Relaxed crystal structures

KPO3 (R3m), relaxed in r2SCAN:
{"group": "R3m", "cell": {"a": 10.464, "c": 7.587}, "sites": [["K", "9b", 0.1949, -0.1949, 0.2], ["P", "9b", -0.0917, 0.0917, -0.0001], ["O", "9b", -0.1006, 0.1006, 0.194], ["O", "9b", -0.1575, 0.1575, -0.1179], ["O", "9b", 0.0791, -0.0791, -0.0598]]}

K2HP3O9 (P1), relaxed in r2SCAN:
{"group": "P1", "cell": {"a": 7.108, "b": 6.86, "c": 6.076, "alpha": 116.38, "beta": 91.94, "gamma": 107.12}, "sites": [["K", "1a", 0.404, -0.143, 0.395], ["K", "1a", 0.7711, 0.5166, 0.2125], ["H", "1a", 0.2065, 0.3466, 0.5118], ["P", "1a", 0.0823, -0.2904, -0.1746], ["P", "1a", 0.222, 0.2088, 0.1331], ["P", "1a", -0.2081, -0.0555, -0.0508], ["O", "1a", 0.2454, -0.027, -0.0579], ["O", "1a", 0.3686, 0.4058, 0.1249], ["O", "1a", 0.2421, 0.2108, 0.392], ["O", "1a", 0.1331, -0.4282, -0.4182], ["O", "1a", -0.3466, -0.0169, -0.2002], ["O", "1a", -0.263, -0.1061, 0.156], ["O", "1a", -0.003, 0.1771, 0.0544], ["O", "1a", 0.0709, -0.3587, 0.0241], ["O", "1a", -0.1199, -0.2488, -0.2433]]}

KHP2O6 (C2), relaxed in r2SCAN:
{"group": "C2", "cell": {"a": 10.102, "b": 4.269, "c": 6.647, "beta": 105.15}, "sites": [["K", "2b", 0, 0.37, 0.5], ["H", "2a", 0, -0.3848, 0], ["P", "4c", -0.2714, -0.0315, 0.1392], ["O", "4c", -0.1795, -0.1648, 0.3283], ["O", "4c", 0.094, -0.3891, 0.153], ["O", "4c", -0.1849, 0.2275, 0.052]]}

K2P4O11 (C2), relaxed in r2SCAN:
{"group": "C2", "cell": {"a": 21.077, "b": 4.339, "c": 6.518, "beta": 108.67}, "sites": [["K", "4c", 0.1769, 0.133, 0.6785], ["P", "4c", 0.0646, 0.0354, -0.038], ["P", "4c", 0.1521, 0.5067, 0.1861], ["O", "2a", 0, -0.1116, 0], ["O", "4c", 0.0548, 0.1769, -0.2479], ["O", "4c", 0.0911, 0.2587, 0.1636], ["O", "4c", 0.1137, -0.244, 0.0007], ["O", "4c", 0.1683, 0.6422, 0.4045], ["O", "4c", 0.2026, 0.3604, 0.1043]]}

KH2PO4 (I-42d), relaxed in r2SCAN:
{"group": "I-42d", "cell": {"a": 7.401, "c": 6.931}, "sites": [["K", "4b", 0, 0, 0.5], ["P", "4a", 0, 0, 0], ["O", "16e", 0.1473, 0.0879, 0.1268], ["H", "8d", 0.1456, 0.25, 0.125]]}

KHP2O6 (P1), relaxed in r2SCAN:
{"group": "P1", "cell": {"a": 5.502, "b": 4.268, "c": 6.659, "alpha": 90.06, "beta": 103.85, "gamma": 67.02}, "sites": [["K", "1a", 0, 0.37, 0.5], ["H", "1a", 0.0312, -0.3984, 0.0121], ["P", "1a", -0.5326, 0.2335, 0.129], ["P", "1a", 0.5492, -0.3046, -0.1505], ["O", "1a", -0.3524, 0.0134, 0.3195], ["O", "1a", 0.36, -0.3462, -0.3353], ["O", "1a", 0.1975, -0.4883, 0.149], ["O", "1a", -0.1859, -0.2947, -0.1631], ["O", "1a", -0.3657, 0.4109, 0.0425], ["O", "1a", 0.3739, 0.0402, -0.0593]]}

KHP2O6 (P1), relaxed in r2SCAN:
{"group": "P1", "cell": {"a": 7.033, "b": 6.154, "c": 4.508, "alpha": 99.27, "beta": 108.01, "gamma": 90.5}, "sites": [["K", "1a", 0.552, 0.364, 0.182], ["H", "1a", 0.133, 0.6978, 0.1755], ["P", "1a", -0.0064, 0.3654, -0.0382], ["P", "1a", 0.1384, 0.1121, 0.4689], ["O", "1a", -0.0165, 0.2707, 0.2659], ["O", "1a", 0.073, 0.1595, -0.2142], ["O", "1a", 0.1676, 0.543, 0.0642], ["O", "1a", -0.2078, 0.4262, -0.2056], ["O", "1a", 0.3477, 0.1958, 0.5374], ["O", "1a", 0.0692, -0.1207, 0.3272]]}
